Relaxed surfaces of PtO2 (Pa-3)

Miller indices refer to the conventional cell with roughly a = 5.0 Å. A slab's termination, or an adsorbate's site, needn't be the most stable one. Unless it was free, the lattice is the bulk crystal's, which may come from another functional.

A (111) slab (32 O and 16 Pt atoms), relaxed in r2SCAN:
48
Lattice="6.9571 0 0 3.4785 6.025 0 0 0 24.6947" pbc="T T F"
O 4.522 0.637 7.09
O 1.77 1.79 7.09
O 4.144 3.597 7.09
O 0 0 7.788
O 6.957 4.017 7.858
Pt 3.479 2.008 8.063
Pt 7.062 1.997 8.079
Pt 5.155 4.935 8.079
Pt 8.654 5.118 8.079
O 2.79 0.355 9.051
O 5.255 2.239 9.051
O 2.391 3.431 9.051
O 7.604 1.63 9.984
O 4.567 4.65 9.984
O 8.7 5.77 9.984
O 6.957 4.017 10.677
Pt 3.46 0.006 10.907
Pt 1.753 3.025 10.907
Pt 5.222 2.994 10.907
Pt 0 0 10.959
O 3.479 2.008 11.042
O 1.738 0.249 11.928
O 5.872 1.381 11.928
O 2.825 4.395 11.928
O 8.042 2.636 12.766
O 5.219 3.768 12.766
O 7.611 5.647 12.766
O 3.479 2.008 13.652
Pt 6.957 4.017 13.736
Pt 1.735 1.023 13.788
Pt 5.204 0.991 13.788
Pt 3.497 4.011 13.788
O 0 0 14.018
O 6.31 2.386 14.711
O 8.692 4.272 14.711
O 5.869 5.392 14.711
O 4.566 0.585 15.644
O 1.703 1.778 15.644
O 4.167 3.662 15.644
Pt 3.479 2.008 16.631
Pt 6.852 2.02 16.615
Pt 8.739 4.924 16.615
Pt 5.281 5.106 16.615
O 0 0 16.836
O 6.957 4.017 16.907
O 2.813 0.419 17.604
O 5.187 2.226 17.604
O 2.435 3.379 17.604

A (210) slab (40 O and 20 Pt atoms), relaxed in r2SCAN:
60
Lattice="4.9194 0 0 0 11.0001 0 0 0 25.2201" pbc="T T F"
Pt 2.67 9.118 7.744
O 3.734 10.804 7.774
O 3.362 5.562 7.896
O 4.448 8.357 7.934
O 1.309 10.467 7.993
O 3.087 2.939 8.054
O 0.926 4.766 8.143
Pt 2.264 1.217 8.282
Pt 0.09 6.443 8.317
O 0.62 2.125 8.544
O 1.824 7.489 8.535
Pt 2.512 4.398 9.22
Pt 4.863 9.901 9.276
O 3.292 1.076 10.032
O 4.241 6.811 10.142
O 4.242 4.083 10.24
Pt 0.004 2.209 10.386
Pt 2.451 7.667 10.437
O 3.237 9.513 10.409
O 0.721 0.34 10.498
O 1.759 5.806 10.515
O 1.738 3.181 10.694
O 0.823 8.8 10.771
Pt 0.019 5.495 11.497
Pt 2.43 10.994 11.511
O 4.111 2.232 12.245
O 3.193 7.814 12.316
O 3.247 5.15 12.54
Pt 2.457 3.296 12.593
Pt 4.916 8.804 12.628
O 4.112 10.645 12.57
O 1.652 1.455 12.651
O 0.787 6.95 12.681
O 0.734 4.286 12.904
O 1.651 9.868 12.975
Pt 4.89 1.106 13.709
Pt 2.479 6.605 13.723
O 3.282 3.3 14.449
O 4.197 8.92 14.526
O 3.181 0.76 14.722
O 4.219 6.294 14.705
O 0.777 2.587 14.811
Pt 4.91 4.433 14.784
Pt 2.463 9.891 14.834
O 1.782 8.018 14.98
O 1.781 5.29 15.078
O 0.832 0.024 15.189
Pt 2.404 2.2 15.944
Pt 0.052 7.702 16
O 4.284 4.611 16.685
O 3.08 9.975 16.676
Pt 2.55 5.658 16.903
Pt 4.723 10.883 16.939
O 3.385 7.334 17.077
O 3.769 1.633 17.227
O 0.628 9.161 17.166
O 1.988 3.743 17.286
O 0.902 6.538 17.324
O 1.274 1.296 17.446
Pt 0.211 2.982 17.476

A (221) slab (56 O and 28 Pt atoms), relaxed in r2SCAN with the first 28 atoms held:
84
Lattice="6.9571 0 0 3.4785 10.4356 0 0 0 25.8034" pbc="T T F"
O 2.825 6.813 11.006
Pt 3.479 2.319 11.262
Pt 6.957 2.319 11.262
O 7.611 8.26 11.518
O 3.479 0.362 11.721
O 5.872 3.914 11.826
O 5.218 6.451 12.029
O 1.739 2.825 12.134
Pt 5.218 9.856 12.082
Pt 8.696 9.856 12.082
O 8.043 5.362 12.338
O 3.479 8.914 12.442
O 6.303 1.016 12.646
Pt 3.479 6.957 12.902
Pt 6.957 6.957 12.902
O 4.132 2.463 13.158
O 3.479 5 13.361
O 5.872 8.553 13.466
O 1.739 0.654 13.669
Pt 1.739 4.058 13.722
Pt 5.218 4.058 13.722
O 8.696 7.463 13.774
O 8.043 10 13.977
O 6.957 3.117 14.082
O 6.303 5.654 14.286
Pt 3.479 1.16 14.542
Pt 6.957 1.16 14.542
O 4.132 7.101 14.797
O 6.992 4.956 6.95
O 1.751 2.755 7.168
O 4.452 1.808 7.482
Pt 8.06 6.331 7.64
O 6.642 7.626 7.652
Pt 7.021 3.352 7.914
Pt 3.418 3.353 8.061
O 4.153 9.349 8.237
O 6.912 1.362 8.317
O 2.408 5.065 8.497
O 8.803 7.869 8.629
O 5.171 4.097 8.655
Pt 1.652 0.461 8.824
Pt 5.155 0.598 8.836
O 6.928 10.024 8.906
O 4.514 6.539 9.023
O 2.658 2.164 9.435
Pt 3.54 8.108 9.623
Pt 7.005 8.131 9.563
O 7.481 3.667 9.889
O 6.964 6.199 10.119
O 9.394 9.76 10.212
O 5.22 1.955 10.324
Pt 1.749 5.206 10.43
Pt 5.196 5.257 10.371
O 5.263 8.594 10.5
O 1.127 0.759 10.739
O 3.485 4.277 10.772
O 3.462 9.65 15.017
O 2.337 2.708 15.064
O 8.68 5.287 15.317
Pt 5.192 8.72 15.4
Pt 8.704 8.673 15.351
O 5.214 1.501 15.494
O 4.532 4.112 15.599
O 6.915 7.738 15.722
O 6.427 10.262 15.925
Pt 3.521 5.732 16.189
Pt 6.894 5.79 16.246
O 0.775 1.339 16.384
O 2.53 7.379 16.733
O 6.979 3.89 16.925
Pt 5.29 2.847 17.005
Pt 1.831 3.013 16.992
O 5.168 6.136 17.144
O 8.727 9.72 17.195
O 4.62 8.942 17.264
O 3.521 2.08 17.51
O 2.863 4.532 17.586
Pt 0.104 0.104 17.754
Pt 3.365 0.11 17.911
O 7.571 6.099 18.111
Pt 8.193 7.85 18.095
O 5.959 1.631 18.363
O 1.715 0.709 18.695
O 7.005 8.977 18.996

A (100) slab (24 O and 12 Pt atoms), relaxed in r2SCAN:
36
Lattice="4.9194 0 0 0 4.9194 0 0 0 28.0535" pbc="T T F"
O 1.528 1.499 7.026
O 0.931 3.959 7.026
Pt 0.133 2.407 7.89
Pt 2.327 4.867 7.89
O 4.169 0.729 8.57
O 3.21 3.188 8.57
O 1.77 0.769 9.653
O 0.69 3.229 9.653
Pt 4.911 0.063 10.32
Pt 2.468 2.523 10.32
O 4.113 1.72 11.13
O 3.266 4.18 11.13
O 1.676 1.753 12.024
O 0.783 4.213 12.024
Pt 2.459 0.072 12.798
Pt 0.001 2.531 12.798
O 4.167 0.824 13.555
O 3.212 3.284 13.555
O 1.708 0.824 14.499
O 0.752 3.284 14.499
Pt 4.919 0.072 15.256
Pt 2.461 2.531 15.256
O 4.136 1.753 16.029
O 3.243 4.213 16.029
O 1.654 1.72 16.924
O 0.806 4.18 16.924
Pt 2.451 0.063 17.734
Pt 0.008 2.523 17.734
O 4.229 0.769 18.4
O 3.15 3.229 18.4
O 1.71 0.729 19.483
O 0.75 3.188 19.483
Pt 2.592 2.407 20.164
Pt 4.787 4.867 20.164
O 3.988 1.499 21.027
O 3.391 3.959 21.027
